Relaxed structures from a DFT study of the 180° domain wall on (10-10) in R3c LiTaO3

They can include metastable forms and reference structures, such as a clean host or a free molecule. Learned potentials proposed many of the starting structures, and made any amorphous part.

The unit cell (LiTaO3), relaxed in r2SCAN+rVV10:
{"group": "R3c", "cell": {"a": 5.117, "c": 13.766}, "sites": [["Li", "6a", 0, 0, 0.2972], ["O", "18b", 0.0449, 0.3442, 0.5829], ["Ta", "6a", 0, 0, 0.0139]]}

The unit cell (LiTaO3), relaxed in LDA:
{"group": "R3c", "cell": {"a": 5.074, "c": 13.661}, "sites": [["Li", "6a", 0, 0, 0.2026], ["O", "18b", 0.0117, 0.3772, 0.7502], ["Ta", "6a", 0, 0, 0.4869]]}

The unit cell (LiTaO3), relaxed in HSE06:
{"group": "R3c", "cell": {"a": 5.138, "c": 13.786}, "sites": [["Li", "6a", 0, 0, 0.2965], ["O", "18b", 0.0491, 0.3433, 0.5832], ["Ta", "6a", 0, 0, 0.0139]]}

The unit cell (LiTaO3), relaxed in r2SCAN:
{"group": "R3c", "cell": {"a": 5.137, "c": 13.802}, "sites": [["Li", "6a", 0, 0, 0.203], ["O", "18b", 0.0103, 0.3805, 0.7503], ["Ta", "6a", 0, 0, 0.486]]}

The unit cell (LiTaO3), relaxed in PBEsol:
{"group": "R3c", "cell": {"a": 5.138, "c": 13.773}, "sites": [["Li", "6a", 0, 0, 0.2967], ["O", "18b", 0.0481, 0.3439, 0.5832], ["Ta", "6a", 0, 0, 0.0136]]}
